Relaxed point defects in CaTa4O11 (P6322)

Each is one defect in a periodic cell, named by the atoms that it adds and removes. Nearby atoms may have rearranged, and its site needn't be the most stable one. Unless it was free, the lattice is the bulk crystal's, which may come from another functional.

Ti in place of one Ta atom (Ca14O154Ta55Ti, charge -1), loosely relaxed in r2SCAN:
224
Lattice="-6.2216 0 12.2868 -9.3324 -5.388 -12.2868 -3.1108 -16.1641 0" pbc="T T T"
O -10.938 -19.521 -10.364
O -11.855 -15.874 -10.369
O -11.437 -13.108 -10.37
O -10.939 -8.734 -10.365
Ca -12.439 -17.971 -9.218
Ta -12.446 -14.37 -9.218
Ca -9.336 -12.567 -9.219
Ta -9.338 -8.966 -9.216
O -13.968 -19.515 -8.062
O -10.337 -18.516 -8.068
O -13.032 -15.87 -8.061
O -10.852 -14.121 -8.062
O -9.919 -10.479 -8.059
O -7.741 -8.728 -8.063
O -10.349 -7.719 -8.056
O -6.8 -5.111 -8.07
O -12.45 -17.962 -6.574
O -9.339 -12.572 -6.565
O -12.448 -7.179 -6.556
O -6.223 -7.186 -6.557
Ta -10.45 -18.104 -6.175
O -8.568 -17.494 -6.152
O -10.874 -16.166 -6.152
Ta -7.103 -5.389 -6.154
O -8.571 -4.065 -6.157
Ta -13.564 -19.619 -6.145
Ta -13.325 -16.165 -6.145
O -8.573 -14.839 -6.143
Ta -10.455 -14.233 -6.145
Ta -13.563 -12.704 -6.142
Ta -7.345 -12.707 -6.144
O -11.681 -12.102 -6.146
Ta -10.215 -10.772 -6.147
O -7.761 -10.775 -6.146
O -11.679 -9.446 -6.14
Ta -7.343 -8.838 -6.149
Ta -10.454 -7.318 -6.133
O -8.568 -6.719 -6.147
O -10.871 -5.386 -6.143
O -12.449 -14.368 -5.725
O -9.336 -8.978 -5.722
O -6.225 -3.596 -5.734
O -13.458 -19.223 -4.23
O -10.86 -18.219 -4.246
O -13.031 -16.458 -4.231
O -6.814 -16.455 -4.231
O -10.354 -13.83 -4.228
O -13.965 -12.825 -4.227
O -7.751 -12.822 -4.23
O -9.924 -11.066 -4.229
O -13.448 -8.42 -4.222
O -7.236 -8.441 -4.23
O -10.851 -7.417 -4.224
O -4.631 -7.437 -4.227
O -13.023 -5.662 -4.216
O -6.809 -5.682 -4.234
O -4.132 -3.049 -4.234
Ta -12.439 -17.968 -3.079
Ca -12.451 -14.371 -3.069
Ca -6.236 -14.369 -3.067
Ta -9.346 -12.569 -3.071
Ca -9.341 -8.977 -3.07
Ta -6.228 -7.182 -3.073
Ca -6.231 -3.594 -3.081
Ta -3.123 -1.799 -3.072
Ca -15.546 -19.782 -3.008
Ta -12.423 -7.137 -3.025
O -11.429 -19.215 -1.921
O -14.036 -18.214 -1.921
O -11.862 -16.457 -1.924
O -5.653 -16.456 -1.918
O -14.551 -13.834 -1.915
O -8.347 -13.835 -1.92
O -10.943 -12.805 -1.918
O -4.719 -12.813 -1.922
O -14.966 -11.066 -1.916
O -8.752 -11.069 -1.919
O -11.436 -8.457 -1.926
O -5.216 -8.447 -1.917
O -14.049 -7.415 -1.924
O -7.817 -7.427 -1.919
O -11.827 -5.69 -1.883
O -5.635 -5.682 -1.92
O -2.117 -3.059 -1.923
O -4.72 -2.037 -1.92
O -15.57 -19.8 -0.4
O -12.451 -14.36 -0.42
O -6.255 -14.367 -0.433
O -15.553 -8.97 -0.426
O -9.339 -8.979 -0.423
O -3.11 -8.984 -0.417
O -6.223 -3.592 -0.424
Ta -17.55 -19.648 0.005
Ta -14.453 -18.149 -0.005
O -16.318 -17.495 -0.012
O -10.12 -17.497 0.003
O -14.02 -16.178 -0.008
Ta -11.59 -16.164 -0.004
O -7.821 -16.164 0
Ta -5.364 -16.165 0
O -16.327 -14.841 0.002
O -10.115 -14.84 -0.001
O -3.942 -14.795 0.005
Ta -14.446 -14.252 0.001
Ta -8.238 -14.231 0.001
Ta -11.34 -12.682 -0.001
Ta -5.109 -12.73 0.001
O -13.215 -12.087 0.002
O -6.997 -12.103 0
Ta -14.68 -10.764 0.003
O -10.911 -10.756 0.007
Ta -8.466 -10.775 0.001
O -4.69 -10.785 0.003
Ta -2.234 -10.79 0
O -13.21 -9.436 0.011
O -6.997 -9.445 -0.001
Ta -5.106 -8.852 -0.002
Ta -11.342 -8.79 0.001
Ta -14.437 -7.297 -0.005
Ta -8.218 -7.327 0.001
Ta -1.996 -7.315 0
O -10.085 -6.729 0.007
O -3.878 -6.716 -0.004
O -14.214 -5.389 0
Ti -11.448 -5.388 0.001
O -7.776 -5.389 0.004
Ta -5.352 -5.388 0.001
O -1.573 -5.379 0.002
O -3.882 -4.059 0
O -10.086 -4.048 -0.006
Ta -8.222 -3.449 0.004
Ta -1.996 -3.436 0.001
Ta -5.12 -1.936 0.001
O -0.829 -1.367 -0.003
O -12.458 -17.961 0.424
O -15.555 -12.571 0.416
O -9.345 -12.568 0.421
O -3.111 -12.582 0.423
O -6.215 -7.189 0.425
O -12.459 -7.139 0.4
O -3.142 -1.797 0.43
O -14.547 -18.482 1.924
O -11.865 -15.869 1.918
O -5.658 -15.872 1.918
O -14.046 -14.123 1.916
O -7.832 -14.122 1.919
O -11.443 -13.102 1.916
O -5.228 -13.107 1.922
O -14.974 -10.477 1.92
O -8.75 -10.484 1.92
O -10.926 -8.723 1.92
O -4.707 -8.738 1.918
O -14.562 -7.709 1.915
O -8.315 -7.728 1.923
O -11.829 -5.086 1.883
O -5.633 -5.093 1.922
O -7.819 -3.347 1.923
O -5.227 -2.33 1.922
Ta -15.534 -19.8 3.024
Ca -12.435 -7.157 3.009
Ca -12.453 -17.961 3.068
Ta -12.448 -14.365 3.068
Ta -6.234 -14.368 3.074
Ca -9.338 -12.568 3.073
Ta -9.335 -8.977 3.072
Ca -6.223 -7.182 3.073
Ta -6.222 -3.592 3.079
Ca -3.123 -1.797 3.078
O -13.031 -15.867 4.227
O -6.815 -15.869 4.236
O -10.854 -14.12 4.227
O -13.458 -13.107 4.226
O -7.242 -13.107 4.231
O -9.917 -10.482 4.231
O -7.739 -8.735 4.233
O -10.342 -7.717 4.228
O -4.123 -7.721 4.228
O -6.81 -5.097 4.234
O -10.848 -3.362 4.22
O -4.638 -3.338 4.241
O -7.236 -2.331 4.232
O -12.447 -17.96 5.72
O -9.338 -12.572 5.726
O -6.224 -7.183 5.726
Ta -13.327 -16.165 6.142
O -10.874 -16.162 6.144
O -8.573 -14.835 6.149
Ta -10.456 -14.229 6.145
O -11.682 -12.105 6.144
O -5.46 -12.104 6.144
Ta -10.216 -10.775 6.148
O -11.682 -9.451 6.143
O -5.46 -9.451 6.143
Ta -7.341 -8.842 6.147
Ta -10.452 -7.32 6.143
O -8.567 -6.717 6.149
O -10.868 -5.39 6.146
Ta -7.103 -5.385 6.148
O -8.57 -4.061 6.145
Ta -10.455 -3.454 6.131
Ta -7.342 -1.93 6.147
Ta -7.104 -16.161 6.155
Ta -7.343 -12.71 6.151
O -7.76 -10.776 6.152
O -4.65 -5.385 6.156
Ta -4.228 -3.446 6.173
O -5.461 -1.323 6.156
O -12.451 -14.366 6.562
O -6.225 -14.366 6.555
O -9.336 -8.98 6.566
O -6.228 -3.589 6.573
O -10.354 -13.832 8.06
O -7.747 -12.83 8.063
O -9.922 -11.07 8.061
O -7.235 -8.44 8.064
O -6.808 -5.68 8.064
O -7.747 -2.039 8.06
Ta -9.339 -12.581 9.221
Ca -9.336 -8.982 9.219
Ta -6.222 -7.182 9.221
Ca -6.214 -3.58 9.218
O -8.343 -13.842 10.373
O -8.751 -11.073 10.369
O -7.821 -7.426 10.37

Mn in place of one Ta atom (Ca6MnO66Ta23, charge +2, atomic moments summing to 3.7 μB), loosely relaxed in r2SCAN:
96
Lattice="9.3324 5.388 0 0 10.7761 0 0 0 12.2868" pbc="T T T"
Ta 4.199 7.386 0.02
Ta 1.121 8.796 0.005
Ta 7.389 8.777 0.005
O 5.394 9.441 0.043
O 5.401 12.085 0.035
O 8.624 15 0.019
Mn 4.191 10.725 0.154
O 0.031 3.6 0.432
O 3.062 9.102 0.365
O 6.276 14.344 0.37
O 3.786 11.018 1.83
O 1.549 1.991 1.884
O 4.142 3.01 1.883
O 0.593 5.672 1.894
O 6.761 5.703 1.907
O 4.594 7.47 1.906
O 1.022 8.42 1.916
O 7.192 8.474 1.916
O 7.736 12.811 1.89
Ta 3.105 1.842 3.091
Ca 6.242 3.603 3.082
Ta 6.208 7.195 3.1
Ca 3.093 8.961 3.082
Ca 9.321 8.985 3.083
Ta 9.311 12.567 3.056
O 2.128 3.075 4.19
O 5.626 5.691 4.234
O 1.601 7.412 4.213
O 7.808 7.422 4.214
O 5.198 8.447 4.234
O 2.577 11.068 4.199
O 8.747 11.072 4.213
O 4.722 12.816 4.21
O 8.346 13.836 4.226
O 0.005 3.586 5.683
O 6.24 3.604 5.722
O 3.122 8.977 5.736
O 0.817 1.352 6.117
O 3.87 4.052 6.12
O 1.551 5.384 6.129
Ta 5.315 5.387 6.149
O 7.854 5.396 6.139
Ta 1.984 7.32 6.098
Ta 8.233 7.316 6.134
O 7.005 9.443 6.145
Ta 2.292 10.784 6.143
O 4.673 10.781 6.143
Ta 8.469 10.78 6.132
O 6.996 12.092 6.13
Ta 5.134 12.718 6.133
Ta 8.245 14.257 6.138
Ta 1.984 3.447 6.152
O 3.858 6.706 6.161
Ta 5.129 8.853 6.153
O 0.813 9.449 6.166
O 0.011 7.193 6.58
O 6.228 7.176 6.569
O 3.133 12.579 6.567
O 8.35 7.718 8.045
O 5.228 13.116 8.047
O 1.603 3.373 8.055
O 5.626 5.079 8.057
O 2.119 7.696 8.073
O 4.696 8.754 8.065
O 2.568 10.519 8.123
O 8.753 10.481 8.055
O 7.818 14.13 8.061
Ca 3.121 1.86 9.16
Ca 6.218 7.19 9.18
Ta 3.05 8.931 9.164
Ta 9.315 8.991 9.202
Ca 9.309 12.57 9.196
Ta 6.241 14.359 9.205
O 1.025 2.35 10.369
O 4.621 3.269 10.378
O 0.571 5.106 10.391
O 6.777 5.098 10.364
O 4.118 7.829 10.389
O 1.5 8.749 10.361
O 7.731 8.744 10.355
O 7.243 13.098 10.395
O 3.839 10.556 10.577
O 6.165 7.218 11.853
O 3.06 12.283 11.907
O 9.312 12.574 11.914
O 2.377 3.985 12.233
Ta 1.082 1.932 12.262
Ta 4.246 3.416 12.265
Ta 0.918 5.383 12.281
O 4.687 5.369 12.285
Ta 7 5.42 12.281
O 2.363 6.719 12.283
O 8.454 6.854 12.276
O 1.158 10.747 12.27
O 7.717 10.715 12.28
Ta 7.283 12.592 12.277

Mn in place of one Ta atom (Ca6MnO66Ta23, charge -2, atomic moments summing to 3.8 μB), loosely relaxed in r2SCAN:
96
Lattice="9.3324 5.388 0 0 10.7761 0 0 0 12.2868" pbc="T T T"
Ta 1.099 1.873 0.013
Ta 4.223 3.371 0.005
O 4.747 5.398 0.002
O 2.378 6.777 0.031
O 8.456 6.79 0.014
O 1.228 10.765 0.007
Mn 4.213 10.754 0.035
O 7.733 10.764 0.002
O 5.444 12.165 0.013
Ta 7.345 12.709 0.002
O 3.105 9.117 0.332
O 0.045 3.605 0.415
O 6.192 14.347 0.47
O 1.491 2.017 1.934
O 4.089 3.107 1.948
O 0.629 5.686 1.916
O 6.821 5.688 1.934
O 4.623 7.441 1.92
O 7.24 8.448 1.932
O 1.01 8.457 1.907
O 7.749 12.789 1.926
O 3.792 11.061 2.034
Ca 6.207 3.585 3.05
Ca 3.128 9.032 3.03
Ta 3.144 12.503 3.01
Ca 0.025 3.582 3.065
Ta 0.025 7.187 3.072
Ta 6.22 7.199 3.063
O 2.083 3.053 4.243
O 5.635 5.683 4.226
O 1.59 7.446 4.229
O 7.816 7.429 4.234
O 5.214 8.447 4.234
O 2.474 11.069 4.242
O 8.757 11.061 4.222
O 4.706 12.814 4.23
O 8.316 13.833 4.213
O 3.103 8.985 5.737
O 9.327 8.98 5.741
O 6.215 14.362 5.714
Ta 2.009 3.461 6.112
O 3.89 4.058 6.144
O 1.578 5.389 6.143
Ta 5.358 5.39 6.143
O 7.761 5.387 6.143
O 3.884 6.709 6.137
O 6.994 9.441 6.148
O 0.738 9.451 6.124
Ta 2.197 10.778 6.143
O 4.699 10.778 6.138
Ta 8.459 10.777 6.143
O 6.988 12.104 6.132
Ta 5.091 12.709 6.13
Ta 8.205 14.223 6.131
O 0.73 1.313 6.159
Ta 2.008 7.327 6.178
Ta 8.203 7.333 6.151
Ta 5.096 8.853 6.155
O 3.102 1.791 6.537
O 9.327 12.569 6.541
O 6.216 7.188 6.573
O 2.086 7.729 8.04
O 2.478 10.489 8.042
O 7.82 14.117 8.05
O 1.595 3.331 8.055
O 5.634 5.085 8.058
O 8.32 7.721 8.068
O 4.712 8.747 8.051
O 8.758 10.492 8.06
O 5.208 13.101 8.05
Ta 0.027 3.59 9.214
Ca 0.028 7.195 9.219
Ca 6.21 7.182 9.23
Ta 6.222 14.344 9.217
Ta 3.153 9.067 9.281
Ca 3.129 12.52 9.281
O 6.83 5.068 10.344
O 4.093 7.669 10.328
O 1.496 8.769 10.345
O 7.75 8.763 10.348
O 3.799 10.5 10.261
O 7.223 13.076 10.349
O 0.998 2.318 10.38
O 4.624 3.339 10.365
O 0.627 5.095 10.366
O 6.213 7.178 11.781
O 0.024 7.168 11.851
O 3.072 12.503 11.939
O 2.418 4.129 12.258
Ta 0.938 5.395 12.285
Ta 7.003 5.375 12.284
Ta 4.251 7.424 12.267
Ta 7.367 8.804 12.272
Ta 1.11 8.864 12.27
O 5.469 9.319 12.282
O 8.461 14.74 12.269

Mn in place of one Ta atom (Ca6MnO66Ta23, charge -4, atomic moments summing to 4 μB), loosely relaxed in r2SCAN:
96
Lattice="9.3324 5.388 0 0 10.7761 0 0 0 12.2868" pbc="T T T"
Ta 4.236 3.417 0.004
O 4.657 5.37 0.014
Ta 7.075 5.395 0.006
O 2.362 6.701 0.027
Ta 4.218 7.302 0.026
Ta 1.111 8.85 0.02
O 5.453 9.468 0.025
O 1.525 10.766 0.027
Ta 3.992 10.773 0.021
O 7.758 10.802 0.001
O 5.451 12.13 0.007
Ta 7.35 12.723 0.006
O 8.552 14.843 0.003
O 6.223 3.596 0.437
O 3.108 8.976 0.419
O 9.33 8.982 0.368
O 1.521 2.053 1.907
O 4.123 3.077 1.936
O 0.582 5.674 1.917
O 6.824 5.672 1.937
O 4.609 7.422 1.931
O 7.24 8.435 1.913
O 1.01 8.465 1.931
O 3.717 11.062 1.939
O 7.72 12.812 1.942
Ta 3.065 1.818 3.072
Ca 0.002 3.591 3.074
Ta 6.273 7.22 3.075
Ca 3.11 8.984 3.06
Ta 9.327 12.513 3.065
Ca 6.224 14.366 3.08
O 2.092 3.045 4.23
O 5.63 5.669 4.207
O 1.608 7.423 4.206
O 7.818 7.436 4.227
O 5.212 8.467 4.197
O 2.505 11.055 4.202
O 8.755 11.064 4.233
O 4.721 12.813 4.206
O 8.334 13.858 4.21
O 3.114 8.977 5.705
O 6.221 14.366 5.716
O 0.003 3.586 5.773
O 0.788 1.304 6.145
O 3.879 4.081 6.112
O 1.569 5.417 6.146
Ta 5.333 5.386 6.118
O 7.815 5.372 6.117
O 3.871 6.726 6.128
Ta 1.973 7.345 6.132
Ta 5.102 8.816 6.14
O 0.793 9.43 6.135
O 6.971 9.429 6.142
Ta 2.263 10.779 6.138
O 4.676 10.763 6.128
O 6.975 12.099 6.121
Ta 5.112 12.694 6.118
Ta 8.22 14.234 6.116
Ta 1.989 3.48 6.229
Ta 8.244 7.313 6.232
Ta 8.445 10.753 6.228
O 6.206 7.164 6.514
O 3.132 12.561 6.513
O 9.327 12.592 6.531
O 5.642 5.102 8.047
O 5.206 13.118 8.049
O 1.743 3.361 8.051
O 8.266 7.592 8.053
O 2.117 7.719 8.055
O 4.716 8.752 8.059
O 2.521 10.48 8.059
O 8.666 10.594 8.053
O 7.826 14.132 8.055
Ca 3.072 1.817 9.223
Mn 0.001 3.595 9.214
Ca 0.003 7.138 9.205
Ca 6.265 7.208 9.21
Ta 3.116 8.981 9.232
Ta 6.229 14.363 9.196
O 1.063 2.206 10.375
O 4.628 3.362 10.372
O 6.803 5.097 10.372
O 0.669 5.216 10.377
O 4.122 7.722 10.384
O 1.505 8.727 10.376
O 7.593 8.752 10.375
O 3.702 10.485 10.372
O 7.223 13.101 10.365
O 0.006 7.207 11.924
O 6.198 7.175 11.913
O 3.127 12.558 11.898
Ta 1.09 1.93 12.199
Ta 0.888 5.365 12.2
Ta 7.342 8.865 12.197
O 2.366 4.04 12.285
O 8.537 6.711 12.281

Mn in place of one Ta atom (Ca6MnO66Ta23, charge -3, atomic moments summing to 4.8 μB), loosely relaxed in r2SCAN:
96
Lattice="9.3324 5.388 0 0 10.7761 0 0 0 12.2868" pbc="T T T"
Ta 4.237 3.419 0.006
O 4.669 5.371 0.011
Ta 7.07 5.396 0.009
O 2.365 6.707 0.023
Ta 4.222 7.307 0.027
Ta 1.11 8.851 0.026
O 5.453 9.471 0.024
O 1.522 10.763 0.023
Ta 3.997 10.773 0.027
O 7.751 10.805 -0.001
O 5.454 12.131 0.005
Ta 7.358 12.721 0.007
O 8.549 14.837 0.005
O 0.001 3.595 0.367
O 3.11 8.979 0.428
O 6.225 14.368 0.437
O 1.52 2.048 1.911
O 4.127 3.067 1.935
O 0.58 5.678 1.913
O 6.82 5.67 1.936
O 4.614 7.419 1.929
O 7.237 8.436 1.913
O 1.008 8.459 1.928
O 3.711 11.062 1.928
O 7.723 12.813 1.934
Ta 3.055 1.828 3.071
Ca -0.001 3.591 3.07
Ta 0 7.117 3.069
Ta 6.279 7.217 3.072
Ca 3.111 8.979 3.062
Ca 6.223 14.367 3.08
O 2.095 3.048 4.23
O 5.623 5.673 4.214
O 1.61 7.422 4.205
O 7.814 7.435 4.23
O 5.208 8.458 4.206
O 2.518 11.057 4.206
O 8.753 11.067 4.228
O 4.719 12.807 4.214
O 8.325 13.846 4.213
O 6.222 3.593 5.714
O 3.114 8.978 5.703
O -0.001 3.589 5.773
O 0.793 1.303 6.145
O 3.883 4.077 6.118
O 1.568 5.42 6.144
Ta 5.332 5.39 6.115
O 7.819 5.374 6.119
O 3.867 6.729 6.135
Ta 1.971 7.346 6.132
Ta 5.106 8.82 6.134
O 0.796 9.431 6.131
O 6.963 9.435 6.142
Ta 2.267 10.786 6.136
O 4.666 10.763 6.137
O 6.967 12.095 6.118
Ta 5.112 12.704 6.115
Ta 8.225 14.243 6.113
Ta 1.986 3.485 6.234
Ta 8.247 7.317 6.234
Ta 8.443 10.755 6.234
O 6.206 7.166 6.513
O 3.134 12.565 6.521
O 9.326 12.594 6.525
O 5.647 5.095 8.046
O 5.211 13.118 8.047
O 7.814 14.12 8.047
O 1.736 3.368 8.052
O 8.266 7.595 8.052
O 2.102 7.728 8.057
O 4.701 8.729 8.056
O 2.534 10.477 8.058
O 8.656 10.597 8.054
Ca 3.065 1.822 9.215
Mn -0.001 3.596 9.214
Ta 6.225 3.593 9.196
Ca 0.001 7.132 9.205
Ca 6.269 7.209 9.221
Ta 3.113 8.976 9.233
O 1.062 2.201 10.375
O 4.636 3.343 10.37
O 6.8 5.092 10.372
O 0.669 5.211 10.377
O 4.123 7.723 10.381
O 1.522 8.726 10.382
O 7.597 8.756 10.375
O 3.688 10.479 10.382
O 7.234 13.116 10.372
O 0.008 7.207 11.916
O 6.2 7.179 11.905
O 3.128 12.556 11.906
Ta 1.087 1.927 12.194
Ta 0.898 5.364 12.195
Ta 7.35 8.864 12.194
O 2.377 4.047 12.283
O 8.534 6.708 12.284

Mn in place of one Ta atom (Ca6MnO66Ta23, charge -1, atomic moments summing to 2.9 μB), relaxed in r2SCAN:
96
Lattice="9.3324 5.388 0 0 10.7761 0 0 0 12.2868" pbc="T T T"
O 4.673 5.385 0.006
Ta 4.222 7.314 0
Ta 1.11 8.852 -0.001
Ta 4 10.773 0.001
O 5.45 12.118 0.002
O 8.556 14.831 0.002
O 0.004 3.594 0.402
O 3.109 8.982 0.42
O 6.222 14.366 0.423
O 1.512 2.052 1.89
O 4.115 3.057 1.918
O 0.58 5.672 1.892
O 6.817 5.685 1.921
O 4.643 7.435 1.905
O 1.006 8.426 1.904
O 7.243 8.441 1.89
O 3.687 11.078 1.905
O 7.738 12.81 1.918
Ta 3.067 1.821 3.069
Ca 0.001 3.591 3.071
Ta 0 7.134 3.07
Ta 6.266 7.208 3.073
Ca 3.113 8.979 3.059
Ca 6.223 14.367 3.082
O 2.09 3.052 4.249
O 5.648 5.69 4.237
O 1.595 7.418 4.222
O 7.822 7.439 4.249
O 5.218 8.446 4.223
O 2.521 11.071 4.222
O 4.692 12.821 4.235
O 8.328 13.816 4.237
O 8.752 11.059 4.252
O 6.223 3.594 5.722
O 3.114 8.976 5.719
O 9.33 8.977 5.738
O 1.559 5.396 6.149
Ta 5.328 5.387 6.143
O 3.872 6.717 6.14
Ta 1.986 7.326 6.143
Ta 5.113 8.842 6.144
O 0.786 9.429 6.137
O 6.984 9.441 6.15
Ta 2.248 10.78 6.144
O 4.665 10.776 6.138
Ta 5.111 12.709 6.139
Ta 8.224 14.244 6.141
O 0.784 1.329 6.151
Ta 1.97 3.452 6.216
O 3.871 4.06 6.163
O 7.822 5.391 6.166
Ta 8.229 7.339 6.216
Ta 8.47 10.76 6.217
O 6.982 12.09 6.168
O 3.112 1.801 6.6
O 6.228 7.179 6.589
O 9.326 12.567 6.602
O 1.543 3.407 8.09
O 5.645 5.098 8.059
O 2.112 7.713 8.06
O 8.398 7.736 8.09
O 4.711 8.747 8.058
O 8.723 10.404 8.093
O 2.516 10.477 8.06
O 5.208 13.116 8.061
O 7.819 14.121 8.062
Ca 3.048 1.832 9.212
Ca 0.001 7.115 9.214
Ca 6.283 7.218 9.217
Ta 3.112 8.978 9.22
Mn 9.331 8.982 9.214
Ta 6.224 14.366 9.208
O 0.934 2.348 10.337
O 0.61 5.021 10.339
O 7.794 8.797 10.336
O 4.626 3.359 10.369
O 6.818 5.09 10.368
O 4.125 7.723 10.366
O 1.518 8.727 10.367
O 3.688 10.485 10.369
O 7.222 13.098 10.368
O 3.105 1.793 11.835
O 0.007 7.181 11.833
O 6.223 7.193 11.826
Ta 1.102 1.948 12.21
Ta 0.869 5.37 12.213
Ta 7.364 8.835 12.212
Ta 4.228 3.444 12.284
O 2.357 4.057 12.277
Ta 7.086 5.391 12.285
O 2.351 6.705 12.262
O 8.545 6.727 12.277
O 5.464 9.456 12.262
O 1.518 10.779 12.263
O 7.764 10.783 12.281
Ta 7.344 12.706 12.284

Mn in place of one Ta atom (Ca6MnO66Ta23, charge +1, atomic moments summing to 2.8 μB), loosely relaxed in r2SCAN:
96
Lattice="9.3324 5.388 0 0 10.7761 0 0 0 12.2868" pbc="T T T"
Ta 7.362 8.817 0
O 1.535 10.794 0.016
Ta 1.151 1.953 0.088
O 0.009 3.599 0.433
O 3.116 8.977 0.415
O 6.234 14.37 0.412
O 4.104 3.044 1.901
O 0.578 5.681 1.886
O 6.849 5.706 1.896
O 4.661 7.436 1.896
O 1.014 8.435 1.91
O 7.248 8.453 1.887
O 3.681 11.094 1.904
O 7.742 12.807 1.899
O 1.483 2.03 1.958
Ta 0.009 7.175 3.051
Ta 6.236 7.176 3.092
Ca 3.118 8.972 3.072
Ca 9.328 8.997 3.1
Ta 3.143 12.572 3.107
Ca 6.238 14.37 3.06
O 5.639 5.678 4.221
O 1.589 7.393 4.234
O 7.811 7.445 4.241
O 5.213 8.441 4.226
O 2.542 11.075 4.244
O 8.734 11.059 4.23
O 4.711 12.819 4.238
O 8.328 13.813 4.228
O 2.112 3.06 4.273
O 6.218 3.594 5.725
O 3.11 8.966 5.73
O 9.32 8.978 5.719
O 3.851 6.684 6.132
Ta 5.11 8.853 6.143
O 0.782 9.434 6.14
O 6.989 9.448 6.15
O 4.653 10.784 6.145
Ta 8.465 10.781 6.127
Ta 8.224 14.255 6.139
O 0.788 1.354 6.165
Ta 1.956 3.415 6.191
O 3.86 4.03 6.191
O 1.53 5.365 6.209
Ta 5.314 5.376 6.151
O 7.822 5.397 6.158
Ta 1.984 7.315 6.151
Ta 8.21 7.341 6.191
Ta 2.243 10.771 6.162
O 6.974 12.081 6.155
Ta 5.11 12.716 6.169
O 6.213 7.175 6.574
O 9.318 12.561 6.592
O 3.102 1.8 6.65
O 5.638 5.092 8.052
O 2.105 7.713 8.065
O 8.355 7.797 8.07
O 4.711 8.738 8.054
O 8.716 10.439 8.111
O 2.521 10.467 8.07
O 5.233 13.09 8.075
O 7.824 14.126 8.053
O 1.459 3.397 8.163
Ca 0.012 7.166 9.223
Ca 6.261 7.201 9.191
Ta 3.119 8.962 9.216
Mn 9.242 9.096 9.156
Ca 3.143 12.543 9.184
Ta 6.239 14.372 9.21
O 0.864 2.344 10.308
O 0.595 5.013 10.328
O 7.852 8.793 10.29
O 4.635 3.351 10.359
O 6.821 5.096 10.358
O 4.132 7.714 10.368
O 1.524 8.742 10.376
O 3.707 10.478 10.367
O 7.236 13.11 10.368
O 3.083 1.799 11.796
O 0.009 7.183 11.836
O 6.245 7.198 11.818
Ta 0.861 5.374 12.235
O 8.587 6.764 12.195
O 7.769 10.766 12.236
Ta 4.238 3.442 12.268
O 2.335 4.019 12.27
O 4.677 5.378 12.28
Ta 7.099 5.385 12.269
O 2.353 6.69 12.265
Ta 4.222 7.302 12.279
Ta 1.117 8.853 12.28
O 5.479 9.462 12.261
Ta 3.999 10.763 12.273
O 5.434 12.128 12.277
Ta 7.338 12.696 12.273
O 8.578 14.855 12.284

Mn in place of one Ta atom (Ca6MnO66Ta23, charge +3, atomic moments summing to 0.5 μB), loosely relaxed in r2SCAN:
96
Lattice="9.3324 5.388 0 0 10.7761 0 0 0 12.2868" pbc="T T T"
Ta 0.825 5.388 -0.001
O 4.616 5.37 0
O 1.542 10.787 0.005
O 8.581 14.849 -0.001
Ta 1.152 1.943 0.105
O 6.22 3.596 0.399
O 3.113 8.97 0.414
O 9.323 8.977 0.447
O 4.084 3.048 1.886
O 0.611 5.694 1.894
O 6.822 5.697 1.893
O 4.611 7.423 1.921
O 7.218 8.439 1.884
O 1.021 8.46 1.921
O 3.705 11.07 1.922
O 7.754 12.826 1.892
O 1.476 1.993 1.963
Ta 0.015 7.239 3.036
Ta 6.184 7.177 3.041
Ca 9.315 8.997 3.019
Ca 6.233 3.604 3.055
Ca 3.116 8.979 3.099
Ta 3.178 12.539 3.075
O 2.124 3.106 4.207
O 5.657 5.703 4.236
O 7.848 7.417 4.19
O 8.7 11.051 4.181
O 4.707 12.815 4.231
O 8.342 13.819 4.234
O 1.579 7.391 4.26
O 5.261 8.455 4.263
O 2.516 11.105 4.275
O 0.003 3.597 5.672
O 6.226 3.595 5.733
O 3.118 8.978 5.746
Ta 8.182 7.355 6.045
Ta 8.5 10.807 6.036
Ta 1.995 3.419 6.057
O 7.822 5.416 6.129
O 6.995 12.074 6.124
Ta 8.226 14.26 6.15
O 3.864 4.053 6.161
O 1.521 5.356 6.237
Ta 5.338 5.387 6.154
O 3.876 6.702 6.15
Ta 2.005 7.319 6.164
Ta 5.113 8.86 6.172
O 7.055 9.418 6.246
O 0.777 9.457 6.156
Ta 2.239 10.772 6.182
O 4.686 10.781 6.165
Ta 5.126 12.712 6.167
O 0.772 1.405 6.254
O 3.098 1.817 6.63
O 6.257 7.195 6.626
O 9.329 12.551 6.6
O 5.633 5.09 8.052
O 2.093 7.727 8.069
O 8.487 7.767 8.121
O 4.709 8.723 8.073
O 8.686 10.38 8.13
O 2.543 10.481 8.077
O 5.245 13.082 8.061
O 7.832 14.142 8.051
O 1.436 3.435 8.153
Ta 3.117 8.963 9.222
Ca 3.217 12.513 9.211
Ca 9.33 12.631 9.249
Ta 6.238 14.372 9.215
Ca 6.174 7.146 9.261
Mn 9.273 9.061 9.289
O 0.905 2.39 10.303
O 4.632 3.341 10.348
O 0.521 4.995 10.311
O 7.811 8.749 10.292
O 6.809 5.088 10.363
O 4.099 7.689 10.373
O 1.51 8.768 10.366
O 3.73 10.466 10.367
O 7.229 13.108 10.363
O 3.088 1.786 11.804
O 0.001 7.181 11.81
O 6.221 7.178 11.828
O 2.283 3.991 12.209
O 8.586 6.753 12.196
Ta 4.224 3.442 12.256
Ta 7.117 5.379 12.273
O 2.32 6.694 12.257
Ta 4.196 7.286 12.276
Ta 7.346 8.81 12.271
Ta 1.119 8.852 12.267
O 5.477 9.455 12.264
Ta 4.003 10.75 12.268
O 7.79 10.763 12.265
O 5.438 12.113 12.276
Ta 7.326 12.693 12.27
